Relaxed point defects in Na3VO4 (I-42m)

Each is one defect in a periodic cell, named by the atoms that it adds and removes. Nearby atoms may have rearranged, and its site needn't be the most stable one. Unless it was free, the lattice is the bulk crystal's, which may come from another functional.

One interstitial He atom (HeNa6O8V2), relaxed in r2SCAN with the lattice free:
17
Lattice="2.4854 -2.524 -4.7844 -2.524 2.4855 -4.7844 4.9347 4.9347 -9.5289" pbc="T T T"
O 3.991 3.964 -15.364
Na 2.497 2.47 -14.32
O 5.918 3.904 -13.324
O 3.932 5.891 -13.324
Na 4.957 2.394 -11.951
Na 2.422 4.929 -11.951
O 1.462 1.434 -10.561
O 3.439 3.411 -10.599
V 2.461 2.433 -9.581
Na 4.899 4.872 -9.643
O 3.467 1.456 -8.589
O 1.483 3.44 -8.589
He 0.793 0.766 -8.056
Na 2.505 -0.055 -7.155
Na -0.028 2.478 -7.155
O 1.049 1.022 -5.69
V 0.021 -0.006 -4.779
